Relaxed crystal structures

Cu2Ni3Se8 (C2/m), relaxed in r2SCAN+rVV10:
{"group": "C2/m", "cell": {"a": 10.549, "b": 6.995, "c": 6.506, "beta": 100.15}, "sites": [["Cu", "4i", 0.2975, 0, 0.9259], ["Ni", "2a", 0, 0, 0], ["Ni", "4h", 0, 0.2468, 0.5], ["Se", "4i", 0.119, 0, 0.3637], ["Se", "4i", 0.3731, 0, 0.5967], ["Se", "8j", 0.1203, 0.2343, 0.8518]]}

Cu2Ni3Se8 (R-3m), relaxed in r2SCAN+rVV10:
{"group": "R-3m", "cell": {"a": 7.191, "c": 16.013}, "sites": [["Cu", "6c", 0, 0, 0.108], ["Ni", "9e", 0.5, 0, 0], ["Se", "6c", 0, 0, 0.2585], ["Se", "18h", 0.1821, -0.1821, 0.0834]]}

Cu2Pd3Se4 (P21/c), relaxed in r2SCAN+rVV10:
{"group": "P2_1/c", "cell": {"a": 5.693, "b": 9.745, "c": 6.231, "beta": 115.49}, "sites": [["Cu", "4e", 0.3836, 0.1895, 0.0145], ["Pd", "2a", 0, 0, 0], ["Pd", "4e", 0.2597, 0.6299, -0.0021], ["Se", "4e", 0.0071, 0.6866, 0.2263], ["Se", "4e", 0.4696, 0.5541, 0.7377]]}

CuInSe2 (P-4m2), relaxed in r2SCAN+rVV10:
{"group": "P-4m2", "cell": {"a": 4.104, "c": 5.751}, "sites": [["Cu", "1a", 0, 0, 0], ["In", "1c", 0.5, 0.5, 0.5], ["Se", "2g", 0, 0.5, 0.2197]]}

CuGaSe2 (P-4m2), relaxed in r2SCAN+rVV10:
{"group": "P-4m2", "cell": {"a": 3.911, "c": 5.622}, "sites": [["Cu", "1a", 0, 0, 0], ["Ga", "1c", 0.5, 0.5, 0.5], ["Se", "2g", 0, 0.5, 0.2423]]}
